Relaxed crystal structures

Hg2NiWO6 (P1), relaxed in r2SCAN:
{"group": "P1", "cell": {"a": 5.089, "b": 5.222, "c": 12.743, "alpha": 78.76, "beta": 88.07, "gamma": 61.54}, "sites": [["Hg", "1a", 0, 0, 0], ["Hg", "1a", 0.0127, 0.2018, 0.6257], ["Hg", "1a", 0.3182, 0.89, 0.1696], ["Hg", "1a", 0.3417, 0.652, 0.5383], ["Ni", "1a", 0.0101, 0.4224, 0.3709], ["Ni", "1a", 0.6845, 0.7778, 0.7893], ["W", "1a", 0.3438, 0.4417, 0.8082], ["W", "1a", 0.6567, 0.1011, 0.3606], ["O", "1a", 0.0141, 0.4508, 0.8755], ["O", "1a", 0.3238, 0.4402, 0.2884], ["O", "1a", 0.3863, 0.155, 0.7151], ["O", "1a", 0.3911, 0.0949, 0.4652], ["O", "1a", 0.4075, 0.6932, 0.8731], ["O", "1a", 0.5771, 0.5526, 0.6939], ["O", "1a", 0.6568, 0.0865, 0.8839], ["O", "1a", 0.6628, 0.8394, 0.2805], ["O", "1a", 0.771, 0.3128, 0.4625], ["O", "1a", 0.9411, 0.1964, 0.2909], ["O", "1a", 0.9785, 0.7088, 0.4469], ["O", "1a", 0.9972, 0.7645, 0.7086]]}

Hg2NiWO6 (Imm2), relaxed in r2SCAN:
{"group": "Imm2", "cell": {"a": 7.163, "b": 7.651, "c": 9.563}, "sites": [["Hg", "4c", 0.2401, 0, 0], ["Hg", "4d", 0, 0.3234, 0.278], ["Ni", "4d", 0, 0.2547, 0.7117], ["W", "4c", 0.2484, 0, 0.4605], ["O", "2a", 0, 0, 0.3728], ["O", "2a", 0, 0, 0.882], ["O", "2b", 0, 0.5, 0.022], ["O", "2b", 0, 0.5, 0.6116], ["O", "8e", 0.1786, 0.1739, 0.5884], ["O", "8e", 0.1913, 0.3204, 0.8293]]}

Hg2GaWO6 (Imm2), no spin, relaxed in r2SCAN:
{"group": "Imm2", "cell": {"a": 7.195, "b": 7.702, "c": 9.792}, "sites": [["Hg", "4c", 0.2391, 0, 0], ["Hg", "4d", 0, 0.3247, 0.2823], ["Ga", "4d", 0, 0.2689, 0.7137], ["W", "4c", 0.2463, 0, 0.4652], ["O", "2a", 0, 0, 0.3856], ["O", "2a", 0, 0, 0.8866], ["O", "2b", 0, 0.5, 0.0157], ["O", "2b", 0, 0.5, 0.6115], ["O", "8e", 0.1825, 0.1725, 0.5898], ["O", "8e", 0.2014, 0.3222, 0.8301]]}

Hg2NiWO6 (P1), relaxed in r2SCAN:
{"group": "P1", "cell": {"a": 5.184, "b": 5.199, "c": 12.833, "alpha": 90.37, "beta": 96.74, "gamma": 119.73}, "sites": [["Hg", "1a", 0, 0, 0], ["Hg", "1a", 0.1889, 0.9973, 0.3817], ["Hg", "1a", 0.3877, 0.0582, 0.7049], ["Hg", "1a", 0.6829, 0.7168, 0.8265], ["Ni", "1a", 0.3535, 0.6368, 0.1853], ["Ni", "1a", 0.6883, 0.7063, 0.5826], ["W", "1a", 0.7076, 0.315, 0.1878], ["W", "1a", 0.9942, 0.3755, 0.5713], ["O", "1a", 0.0609, 0.3743, 0.2673], ["O", "1a", 0.2992, 0.6473, 0.5078], ["O", "1a", 0.3704, 0.3435, 0.1035], ["O", "1a", 0.4067, 0.4704, 0.6833], ["O", "1a", 0.4315, 0.9799, 0.2674], ["O", "1a", 0.5957, 0.9537, 0.1065], ["O", "1a", 0.6621, 0.5989, 0.2643], ["O", "1a", 0.677, 0.3644, 0.4956], ["O", "1a", 0.8042, 0.0713, 0.6714], ["O", "1a", 0.9857, 0.0366, 0.5045], ["O", "1a", 0.9923, 0.5698, 0.1032], ["O", "1a", 0.9925, 0.6402, 0.6788]]}

Hg2NiWO6 (R3), relaxed in r2SCAN:
{"group": "R3", "cell": {"a": 5.223, "c": 36.292}, "sites": [["Hg", "3a", 0, 0, 0.5641], ["Hg", "3a", 0, 0, 0.1632], ["Hg", "3a", 0, 0, 0.4542], ["Hg", "3a", 0, 0, 0.3835], ["Ni", "3a", 0, 0, 0.6538], ["Ni", "3a", 0, 0, 0.2619], ["W", "3a", 0, 0, 0.9854], ["W", "3a", 0, 0, 0.8647], ["O", "9b", 0.3327, 0.273, 0.0146], ["O", "9b", 0.3423, 0.0275, 0.9593], ["O", "9b", 0.2515, 0.3322, 0.895], ["O", "9b", 0.3218, 0.0694, 0.833]]}

Ba2NiWO6 (R-3m), relaxed in r2SCAN:
{"group": "R-3m", "cell": {"a": 5.765, "c": 28.591}, "sites": [["Ba", "6c", 0, 0, 0.1316], ["Ba", "6c", 0, 0, 0.287], ["Ni", "3a", 0, 0, 0], ["Ni", "3b", 0, 0, 0.5], ["W", "6c", 0, 0, 0.4098], ["O", "18h", 0.1731, 0.8269, 0.0411], ["O", "18h", 0.4869, 0.5131, 0.1199]]}
